Relaxed structures: amorphous Si59Mg21P13Ge7 oxide

A learned potential made each cell by melting and quenching, and DFT then relaxed it at 0 K.

A cell of the glass, with its volume free (Ge3Mg7O65P4Si21), relaxed in r2SCAN+rVV10:
100
Lattice="11.0219 0 0 0 11.0219 0 0 0 11.0219" pbc="T T T"
Si 4.036 7.324 0.147
Si 9.63 4.64 0.327
O 3.409 10.666 0.37
Si 4.951 0.021 0.525
Si 1.904 0.29 0.467
O 10.176 1.155 0.596
O 0.185 4.754 0.776
Mg 1.746 3.478 0.923
O 8.77 10.055 0.959
O 9.987 7.729 1.088
O 7.687 1.398 1.245
O 5.046 1.498 1.167
Si 5.878 8.393 1.151
Si 9.018 0.534 1.503
O 8.671 5.137 1.455
O 7.377 7.937 1.529
O 5.704 9.966 1.499
O 4.551 7.544 1.7
Si 8.838 8.649 1.742
O 1.362 0.147 2.007
Si 6.372 1.938 1.975
O 6.459 3.523 2.004
Mg 0.242 6.419 1.971
O 3.903 4.355 2.564
O 2.41 2.404 2.799
O 1.976 6.772 2.782
Ge 5.582 4.665 2.98
O 9.408 0.529 3.061
Mg 8.327 5.909 3.244
O 6.376 6.091 3.233
Si 2.082 0.872 3.271
O 8.994 8.988 3.344
O 6.295 1.2 3.403
O 10.258 5.926 3.553
O 3.372 10.935 3.562
Ge 2.851 3.868 3.919
O 1.166 4.228 4.02
Si 9.159 10.389 4.176
Si 2.441 6.827 4.296
O 5.913 3.72 4.619
Si 6.369 0.301 4.715
O 1.285 0.975 4.66
Si 0.171 5.369 4.716
O 5.555 9.938 4.712
O 3.432 5.529 4.824
O 3.283 8.147 4.797
Ge 3.818 9.797 4.807
O 7.871 10.872 5.043
O 8.174 6.593 5.138
O 3.674 2.787 5.189
O 10.407 10.367 5.167
O 1.142 6.569 5.286
P 5.153 2.852 5.59
Si 0.237 0.567 5.811
O 5.747 1.448 5.806
O 10.384 4.53 5.815
O 10.38 1.857 6.219
O 3.53 10.496 6.351
P 7.577 6.806 6.463
Mg 4.372 5.763 6.566
O 6.15 6.402 6.689
O 7.673 8.365 6.811
Si 10.69 3.345 6.9
O 5.233 3.624 6.959
O 1.023 10.911 7.095
O 1.103 3.407 7.532
O 8.507 6.176 7.567
Si 2.626 10.793 7.641
O 9.416 9.945 7.669
O 9.426 3.655 7.93
P 8.149 9.251 8.026
O 7.007 10.329 8.07
O 3.584 5.587 8.322
O 2.984 1.069 8.438
O 6.354 1.867 8.448
Si 5.922 3.383 8.483
O 2.592 9.41 8.538
Si 8.639 4.892 8.568
Mg 10.878 10.486 8.742
O 7.103 4.401 8.812
O 10.842 1.415 9.128
Mg 1.676 2.362 9.051
Si 6.902 0.53 9.157
O 0.284 8.321 9.279
O 8.217 8.457 9.301
O 4.725 3.702 9.524
P 3.621 4.825 9.61
O 8.372 0.873 9.707
Si 1.702 8.856 9.775
O 9.354 5.586 9.901
O 2.376 4.135 10.083
Mg 9.746 7.547 10.095
O 5.795 0.031 10.183
Si 9.688 1.744 10.164
O 1.115 10.242 10.52
O 9.278 3.247 10.566
O 5.37 8.118 10.595
O 2.584 7.871 10.721
O 4.108 5.737 10.783
O 1.823 1.801 11.017

A cell of the glass, with its volume free (Ge2Mg8O64P4Si21), relaxed in r2SCAN+rVV10:
99
Lattice="10.8549 0 0 0 10.8549 0 0 0 10.8549" pbc="T T T"
O 0.526 5.633 0.045
O 4.748 2.868 0.059
Si 1.062 4.116 0.102
Mg 1.745 8.3 0.098
O 4.378 10.659 0.146
Ge 9.83 6.571 0.453
O 2.55 4.156 0.83
Mg 3.948 6.011 0.837
O 10.777 8.053 0.836
O 2.667 1.489 0.901
O 8.609 1.217 0.961
O 10.819 3.326 1.032
O 8.202 7.545 0.959
Si 3.546 2.871 1.107
O 5.538 4.928 1.079
P 8.217 9.036 1.244
Mg 5.048 9.692 1.648
O 9.263 5.45 1.752
O 4.176 7.97 1.768
O 6.956 9.472 1.971
Si 9.916 4.002 2.183
O 1.799 8.047 2.165
O 9.357 9.423 2.2
O 6.314 1.722 2.25
Mg 7.006 5.021 2.329
Si 7.953 1.699 2.35
Si 0.105 8.725 2.429
O 8.483 3.264 2.471
O 3.944 2.921 2.673
O 3.191 6.02 2.754
P 3.125 7.562 2.827
O 0.718 10.122 2.97
Si 5.371 2.472 3.375
O 10.787 4.152 3.52
O 5.004 10.226 3.476
O 6.195 6.341 3.648
O 10.592 7.685 3.635
O 8.258 0.864 3.667
O 6.057 3.844 3.755
Mg 4.543 5.107 3.884
Mg 6.969 10.221 3.882
O 2.669 0.496 4.198
O 3.28 8.064 4.225
Si 1.083 0.178 4.272
O 0.099 1.364 4.533
Si 4.182 0.152 4.61
O 4.971 1.604 4.676
O 8.248 7.478 4.848
Si 6.924 6.547 5.044
Si 9.848 7.32 5.003
Si 10.679 4.314 5.118
Mg 9.195 1.274 5.373
O 10.242 5.837 5.446
O 1.062 9.997 5.589
O 9.398 3.44 5.683
O 3.68 5.343 5.655
O 7.346 5.158 5.78
O 6.989 10.399 5.754
O 1.177 3.993 5.882
O 5.885 7.349 6.037
Mg 3.544 7.389 6.009
O 4.355 10.256 6.063
O 10.275 8.295 6.241
Si 8.143 4.016 6.601
Ge 2.636 4.451 6.714
P 0.766 8.967 6.66
O 1.861 7.975 6.812
Si 5.832 10.435 6.828
O 7.42 2.612 6.926
O 9.417 0.456 7.063
O 3.045 2.955 7.528
O 5.667 0.908 7.734
Si 5.912 7.637 7.659
O 0.902 1.406 7.847
O 4.348 7.22 7.946
O 6.019 9.203 7.914
O 8.642 4.703 7.968
O 0.464 9.682 7.998
Si 10.56 0.344 8.109
O 2.375 5.535 8.083
Si 6.662 2.034 8.287
O 6.966 6.724 8.413
Si 2.062 2.215 8.586
O 6.001 3.328 8.931
Si 3.509 6.251 8.981
Si 8.008 5.674 9.108
O 3.009 1.116 9.352
O 7.618 1.284 9.384
O 1.333 3.264 9.608
O 10.092 0.472 9.675
O 4.569 5.259 9.677
O 9.261 6.521 9.665
O 2.943 7.039 10.245
O 7.278 4.859 10.289
Si 8.635 0.528 10.358
Si 5.676 4.195 10.363
P 3.011 0.352 10.711
O 8.267 9.794 10.73
O 1.922 10.179 10.739

A cell of the glass, with its volume free (Ge2Mg7O66P6Si20), relaxed in r2SCAN+rVV10:
101
Lattice="10.9955 0 0 0 10.9955 0 0 0 10.9955" pbc="T T T"
Si 3.959 2.241 0
Si 6.165 10.979 0.275
O 7.452 1.038 0.408
O 0.317 5.186 0.762
O 2.349 9.201 1.118
P 0.545 6.614 1.224
O 5.295 5.69 1.294
Si 8.927 0.737 1.406
O 3.518 2.346 1.556
Mg 10.152 3.783 1.57
O 10.175 7.303 1.59
O 5.448 10.565 1.685
O 0.622 2.521 1.898
O 7.449 7.123 1.856
O 8.697 2.286 2.122
O 8.219 10.428 2.134
O 6.05 2.343 2.24
O 1.518 6.729 2.34
O 10.37 0.429 2.355
O 9.064 5.057 2.448
Si 8.906 6.614 2.442
Si 5.986 6.67 2.373
O 4.977 7.978 2.464
Si 4.536 2.539 2.805
Mg 2.736 8.144 2.768
O 1.761 0.456 2.93
P 0.472 1.386 2.868
Si 5.239 9.54 2.885
Si 7.412 2.379 3.146
O 3.755 9.842 3.546
O 4.581 3.887 3.7
Si 7.855 10.482 3.722
O 4.149 1.353 3.817
Si 3.005 0.246 3.941
O 6.05 6.002 3.863
O 8.909 7.329 3.912
O 6.475 9.618 3.924
O 7.489 1.041 4.054
O 7.246 3.667 4.071
O 0.251 1.853 4.279
Si 5.899 4.503 4.475
O 2.807 7.543 4.647
O 9.045 10.007 4.69
O 2.509 0.23 5.485
Si 9.144 7.136 5.469
O 10.758 7.255 5.763
O 8.66 5.651 5.938
Mg 0.096 1.972 6.139
O 5.797 4.257 6.081
P 3.127 7.263 6.065
O 4.56 1.992 6.443
O 4.421 6.579 6.357
O 9.6 0.777 6.516
O 8.497 8.238 6.489
Ge 9.143 9.934 6.458
O 7.192 2.069 6.681
O 9.808 3.248 6.695
O 2.001 6.331 6.72
Ge 3.261 0.968 6.889
O 2.982 8.586 6.914
Si 5.81 2.89 7.009
Si 9.305 4.671 7.053
Si 0.482 6.705 7.086
Si 8.296 1.181 7.384
O 1.883 1.99 7.412
O 10.686 9.782 7.462
O 7.798 10.583 7.541
O 10.596 5.487 7.701
Mg 5.335 6.674 8.054
O 5.314 8.642 8.127
O 3.657 10.808 8.102
Si 3.825 9.183 8.23
O 8.226 4.602 8.31
O 0.438 7.684 8.39
O 5.778 3.099 8.556
O 7.179 6.813 8.826
Mg 7.228 8.941 8.829
P 10.664 8.99 8.804
O 8.654 1.728 8.94
Si 1.606 2.557 8.965
O 0.177 1.661 9.146
O 1.351 4.074 9.11
O 9.276 8.822 9.287
P 7.933 5.656 9.443
O 3.026 8.698 9.557
O 4.585 5.989 9.657
Mg 10.921 5.095 9.825
P 9.877 1.895 9.925
O 0.634 9.613 9.852
O 2.739 1.993 9.979
O 9.194 5.994 10.14
Mg 6.653 2.606 10.177
O 6.958 4.84 10.4
O 6.499 9.776 10.358
O 9.78 3.267 10.533
O 5.096 1.12 10.656
Si 1.87 8.767 10.688
Si 5.291 5.157 10.756
O 4.856 3.593 10.868
O 1.056 7.301 10.894
O 9.835 0.789 10.977

A cell of the glass, with its volume free (Ge3Mg7O65P4Si21), relaxed in r2SCAN+rVV10:
100
Lattice="11.2383 0 0 0 11.2383 0 0 0 11.2383" pbc="T T T"
O 1.537 6.464 0.172
O 9.049 7.25 0.153
O 1.551 10.156 0.252
O 4.723 2.425 0.519
O 8.216 3.161 0.866
Si 0.574 2.038 1.096
O 10.456 9.303 1.132
O 2.185 1.996 1.22
O 3.844 6.972 1.292
P 5.274 7.622 1.26
O 11.217 0.587 1.533
Si 3.536 2.807 1.541
Si 0.45 10.278 1.452
O 3.261 4.385 1.552
O 6.248 6.435 1.643
Si 9.602 7.96 1.571
O 11.113 3.191 2.003
Si 3.304 5.805 2.323
O 10.707 6.973 2.263
O 5.351 8.687 2.301
Si 7.752 3.17 2.355
O 8.411 8.297 2.522
O 6.396 4.016 2.621
O 1.265 9.913 2.79
O 7.251 1.673 2.949
O 4.063 2.264 2.954
Si 6.078 5.526 3.015
O 1.91 6.153 2.972
O 8.897 3.636 3.388
O 4.516 5.681 3.439
Si 0.385 6.39 3.448
Mg 6.887 8.846 3.442
Si 10.518 3.517 3.506
O 3.527 10.936 3.75
O 11.037 4.983 3.947
O 6.895 10.655 3.867
Si 2.3 9.911 4.013
Si 3.957 1.21 4.123
O 7.147 5.978 4.127
P 6.874 0.843 4.156
O 2.713 8.438 4.508
O 10.935 2.435 4.569
O 5.494 1.249 4.766
O 0.44 7.332 4.774
O 2.861 1.715 5.163
O 7.911 1.194 5.301
O 6.503 8.152 5.31
Si 7.473 6.882 5.427
O 1.348 10.092 5.405
O 9.003 7.431 5.541
Si 1.388 8.337 5.648
Mg 10.897 2.453 6.399
O 7.809 10.237 6.645
P 8.242 0.415 6.668
Si 2.647 1.527 6.744
O 7.322 5.998 6.765
O 11.207 8.695 6.771
O 9.74 0.684 6.863
O 2.245 7.715 6.9
Mg 6.116 9.105 6.948
Mg 0.176 10.708 6.93
Ge 9.993 7.447 6.971
O 1.098 1.306 7.097
O 3.513 0.222 7.209
O 10.533 5.788 7.185
O 3.324 2.839 7.363
O 3.272 5.385 7.463
O 7.407 1.202 7.698
O 5.58 4.359 7.682
Si 3.399 6.969 7.699
O 4.836 7.662 7.717
O 8.012 3.738 8.007
Si 4.036 4.094 8.037
Si 7.013 5.021 7.981
O 11.108 3.406 8.102
Si 10.958 4.937 8.492
O 9.153 7.742 8.529
O 5.433 10.119 8.505
Si 4.117 11.01 8.642
Si 7.771 2.344 8.836
O 0.33 10.854 8.94
Mg 11.06 1.582 9.124
O 1.08 5.672 9.058
O 3.076 9.881 9.307
O 7.237 5.866 9.383
O 3.046 7.085 9.384
Mg 4.675 8.508 9.525
O 4.205 1.061 9.596
O 9.123 1.98 9.566
O 4.065 3.73 9.623
O 0.821 8.111 9.593
O 6.434 2.459 9.729
O 9.877 5.123 9.757
Ge 8.796 6.598 9.832
Ge 1.356 9.805 9.819
P 1.599 6.8 10.003
Si 4.884 2.42 10.172
O 0.163 2.417 10.832
Mg 9.657 3.341 10.94
O 5.568 8.045 11.094

A cell of the glass, with its volume free (Ge3Mg8O64P4Si20), relaxed in r2SCAN+rVV10:
99
Lattice="10.9642 0 0 0 10.9642 0 0 0 10.9642" pbc="T T T"
O 7.465 10.123 0.04
Ge 9.184 10.206 0.041
O 3.471 1.968 0.292
O 3.498 6.821 0.317
Si 8.412 2.97 0.388
O 1.013 4.616 0.498
Si 6.655 0.466 0.642
O 2.361 10.352 0.697
O 7.799 1.605 0.907
O 9.947 3.042 0.904
O 7.452 4.165 0.874
Si 6.828 5.638 0.976
O 0.813 8.341 1.132
O 5.482 8.293 1.166
O 8.141 6.591 1.274
Si 0.382 3.546 1.493
O 1.512 2.32 1.633
P 3.057 2.539 1.641
O 9.756 10.744 1.601
O 3.402 3.974 1.834
Mg 3.823 5.828 1.866
Si 1.724 9.434 1.885
O 5.885 0.111 1.953
O 5.8 5.636 2.274
O 3.726 1.662 2.704
P 8.452 7.044 2.74
Mg 6.075 9.284 2.663
O 2.61 8.54 2.925
O 0.946 10.434 2.887
O 0.225 4.093 3
O 9.923 7.053 3.028
O 7.812 8.359 3.03
Si 10.397 0.061 3.066
O 10.47 1.638 3.465
O 5.996 3.543 3.554
O 7.845 5.858 3.619
Si 6.361 5.116 3.918
Ge 4.883 2.269 3.962
Si 10.807 3.039 4.186
O 9.719 10.258 4.287
Mg 10.144 8.347 4.443
O 5.458 8.556 4.388
Si 2.396 8.721 4.546
O 5.61 0.85 4.609
O 5.193 6.051 4.678
O 3.657 3.121 4.866
O 9.47 3.588 4.899
O 2.998 10.204 4.853
O 3.334 7.515 5.186
P 4.904 7.485 5.25
O 0.961 8.478 5.225
O 1.035 2.964 5.254
O 7.076 4.681 5.506
Si 8.672 4.609 5.82
Si 2.495 2.79 5.927
O 9.475 5.999 6.024
O 8.914 8.36 6.041
Mg 9.072 10.342 6.145
Si 6.037 0.767 6.223
Si 3.194 10.761 6.356
O 7.415 0.089 6.518
O 2.577 1.27 6.495
O 5.258 7.606 6.73
O 5.765 2.205 6.807
O 4.792 10.729 6.8
P 9.15 7.213 7.042
O 2.688 3.861 7.106
Mg 6.422 3.841 7.239
O 8.515 3.961 7.335
Mg 0.82 8.827 7.281
O 2.641 9.608 7.343
O 10.619 10.424 7.452
O 10.434 7.475 7.779
O 10.423 1.993 7.882
O 7.933 6.821 7.851
Mg 4.494 9.138 7.964
O 5.028 4.918 8.106
Si 3.64 4.117 8.396
Mg 6.023 6.662 8.426
Si 10.691 0.562 8.616
Ge 9.66 3.387 8.555
O 4.072 2.639 8.945
O 10.946 4.447 8.992
O 2.607 4.864 9.407
O 5.018 8.071 9.396
O 1.142 0.652 9.459
O 3.621 10.957 9.511
O 1.437 9.07 9.6
O 8.431 3.121 9.737
O 9.57 0.426 9.78
Si 1.109 5.146 9.936
Si 4.3 1.433 9.956
O 0.677 6.676 10.019
Si 2.141 10.49 10.05
O 5.807 1.118 10.344
O 9.869 8.696 10.432
Si 0.427 8.142 10.546
O 6.042 6.158 10.631
Si 4.901 7.499 10.91

A cell of the glass, with its volume free (GeMg7O66P6Si21), relaxed in r2SCAN+rVV10:
101
Lattice="11.4851 0 0 0 11.4851 0 0 0 11.4851" pbc="T T T"
O 11.405 2.282 0.107
O 1.715 5.045 0.231
Si 8.303 11.18 0.485
Si 7.654 3.529 0.698
O 8.972 2.622 0.757
O 8.53 9.616 0.773
Si 2.657 3.991 0.923
O 10.808 6.587 1.275
Mg 6.876 8.545 1.314
O 5.292 0.545 1.428
O 8.058 4.932 1.357
O 6.534 2.786 1.575
Si 0.243 2.672 1.656
O 1.821 2.902 1.841
Mg 9.841 8.327 1.803
O 7.877 0.424 1.894
O 3.869 4.578 1.85
O 5.898 6.301 1.981
O 10.934 4.017 2.068
O 8.194 7.422 2.142
Si 6.53 1.294 2.235
Si 7.472 6.03 2.352
Si 11.207 5.554 2.478
O 3.419 7.124 2.465
O 11.12 1.422 2.584
Si 4.449 5.882 2.591
O 5.94 9.395 2.749
O 1.268 5.72 2.905
O 1.051 8.385 2.91
Si 1.984 7.138 3.239
O 9.997 9.517 3.484
O 6.473 1.456 3.809
O 7.498 5.623 3.922
O 10.369 5.827 3.861
P 10.975 1.105 4.103
O 4.751 5.686 4.212
P 6.101 9.509 4.221
Mg 0.669 9.659 4.222
O 9.496 0.36 4.271
O 7.641 10.174 4.388
P 9.157 10.328 4.445
O 0.468 0.041 4.484
O 2.292 7.014 4.838
O 10.946 2.361 4.878
Ge 6.213 6.333 4.901
O 6.336 8.117 4.894
O 5.122 10.352 4.947
Si 6.171 1.864 5.362
Si 10.031 5.873 5.421
O 4.635 1.893 5.639
O 9.262 7.296 5.644
O 6.929 3.266 5.752
O 9.162 4.587 5.944
O 1.637 9.292 5.911
O 9.599 9.902 5.887
Mg 3.941 0.258 6.169
Si 2.406 7.869 6.174
O 6.909 0.723 6.293
O 6.72 5.795 6.47
O 11.256 5.829 6.498
Si 7.632 4.431 6.574
O 3.985 8.012 6.587
Mg 10.572 2.914 6.706
Si 9.542 8.456 6.729
O 2.184 0.977 6.823
O 9.262 1.653 7.111
O 6.033 9.515 7.374
Mg 1.597 10.572 7.415
Si 7.927 0.958 7.536
O 1.781 7.152 7.492
O 10.946 8.243 7.463
Si 4.498 9.112 7.645
O 3.566 10.397 7.622
O 0.66 2.761 7.812
Si 0.228 6.786 7.781
O 8.368 8.444 7.808
P 1.495 1.545 8.079
O 7.934 4.265 8.155
O 8.112 10.974 8.239
Si 7.35 9.589 8.283
O 0.783 0.34 8.683
O 7.15 1.848 8.689
O 2.683 2.03 9.084
O 11.397 6.281 9.232
O 4.506 8.436 9.188
Si 7.929 3.118 9.297
O 9.463 2.682 9.728
O 6.821 9.184 9.779
O 4.703 1.267 10.33
P 5.4 8.895 10.358
P 3.184 1.701 10.549
O 7.21 3.703 10.632
O 4.801 10.223 10.89
O 7.006 0.068 11.014
Si 9.904 1.943 11.107
Mg 0.264 5.988 11.056
O 9.59 0.354 11.22
O 3.38 3.087 11.217
Si 5.425 0.205 11.332
O 2.436 0.687 11.281
O 5.574 7.932 11.459
